Relaxed crystal structures

Fe3Ir5 (Cmmm), relaxed in r2SCAN:
{"group": "Cmmm", "cell": {"a": 7.229, "b": 7.791, "c": 3.857}, "sites": [["Fe", "2a", 0, 0, 0], ["Fe", "4j", 0, 0.2617, 0.5], ["Ir", "2b", 0.5, 0, 0], ["Ir", "4e", 0.25, 0.25, 0], ["Ir", "4h", 0.2377, 0, 0.5]]}

Fe3Co7 (C2/m), relaxed in r2SCAN:
{"group": "C2/m", "cell": {"a": 11.973, "b": 3.988, "c": 4.891, "beta": 105.83}, "sites": [["Fe", "2a", 0, 0, 0], ["Fe", "4i", 0.2012, 0, 0.7983], ["Co", "2c", 0, 0, 0.5], ["Co", "4i", 0.2001, 0, 0.299], ["Co", "4i", 0.3999, 0, 0.0991], ["Co", "4i", 0.4014, 0, 0.5978]]}

Fe3Co7 (P4/mmm), relaxed in r2SCAN:
{"group": "P4/mmm", "cell": {"a": 2.822, "c": 14.095}, "sites": [["Fe", "1a", 0, 0, 0], ["Fe", "2g", 0, 0, 0.2025], ["Co", "2g", 0, 0, 0.4028], ["Co", "2h", 0.5, 0.5, 0.1005], ["Co", "2h", 0.5, 0.5, 0.3015], ["Co", "1d", 0.5, 0.5, 0.5]]}

Mn3As (Cmcm), relaxed in r2SCAN:
{"group": "Cmcm", "cell": {"a": 3.846, "b": 16.517, "c": 3.85}, "sites": [["Mn", "4c", 0, 0.0562, 0.25], ["Mn", "4c", 0, 0.4448, 0.25], ["Mn", "4c", 0, 0.8148, 0.25], ["As", "4c", 0, 0.6613, 0.25]]}

Fe4Al3 (I4/mmm), relaxed in r2SCAN:
{"group": "I4/mmm", "cell": {"a": 3.05, "c": 19.151}, "sites": [["Fe", "4e", 0, 0, 0.1385], ["Fe", "4e", 0, 0, 0.4268], ["Al", "2a", 0, 0, 0], ["Al", "4e", 0, 0, 0.2931]]}
